Relaxed crystal structures

Mn2Co2N (P4/mmm), relaxed in r2SCAN:
{"group": "P4/mmm", "cell": {"a": 3.879, "c": 3.78}, "sites": [["Mn", "1a", 0, 0, 0], ["Mn", "1c", 0.5, 0.5, 0], ["Co", "2e", 0, 0.5, 0.5], ["N", "1d", 0.5, 0.5, 0.5]]}

Fe2CoPdN (P4/mmm), relaxed in r2SCAN:
{"group": "P4/mmm", "cell": {"a": 3.867, "c": 3.761}, "sites": [["Pd", "1a", 0, 0, 0], ["Co", "1c", 0.5, 0.5, 0], ["Fe", "2e", 0, 0.5, 0.5], ["N", "1d", 0.5, 0.5, 0.5]]}

Fe2CoRhN (P4/mmm), relaxed in r2SCAN:
{"group": "P4/mmm", "cell": {"a": 3.873, "c": 3.703}, "sites": [["Rh", "1a", 0, 0, 0], ["Co", "1c", 0.5, 0.5, 0], ["Fe", "2e", 0, 0.5, 0.5], ["N", "1d", 0.5, 0.5, 0.5]]}

Fe2CoPtN (P4/mmm), relaxed in r2SCAN:
{"group": "P4/mmm", "cell": {"a": 3.873, "c": 3.755}, "sites": [["Pt", "1a", 0, 0, 0], ["Co", "1c", 0.5, 0.5, 0], ["Fe", "2e", 0, 0.5, 0.5], ["N", "1d", 0.5, 0.5, 0.5]]}

Fe2CoN (C2221), relaxed in r2SCAN:
{"group": "C222_1", "cell": {"a": 4.739, "b": 7.898, "c": 4.366}, "sites": [["Co", "4a", 0.3483, 0, 0], ["Fe", "8c", 0.8415, 0.1522, -0.0175], ["N", "4b", 0, 0.3219, 0.25]]}

Mn2CoPdN (P4/mmm), relaxed in r2SCAN:
{"group": "P4/mmm", "cell": {"a": 4.045, "c": 3.681}, "sites": [["Pd", "1a", 0, 0, 0], ["Co", "1c", 0.5, 0.5, 0], ["Mn", "2e", 0, 0.5, 0.5], ["N", "1d", 0.5, 0.5, 0.5]]}

Fe2CoPdN (Pmma), relaxed in r2SCAN:
{"group": "Pmma", "cell": {"a": 5.325, "b": 3.906, "c": 5.412}, "sites": [["Co", "2a", 0, 0, 0], ["Fe", "2c", 0, 0, 0.5], ["Fe", "2f", 0.25, 0.5, 0.2267], ["Pd", "2f", 0.25, 0.5, 0.7351], ["N", "2e", 0.25, 0, 0.2438]]}

Fe2CoPdN (P4/mmm), relaxed in r2SCAN:
{"group": "P4/mmm", "cell": {"a": 2.729, "c": 7.492}, "sites": [["Co", "1a", 0, 0, 0], ["N", "1c", 0.5, 0.5, 0], ["Fe", "2h", 0.5, 0.5, 0.2536], ["Pd", "1b", 0, 0, 0.5]]}
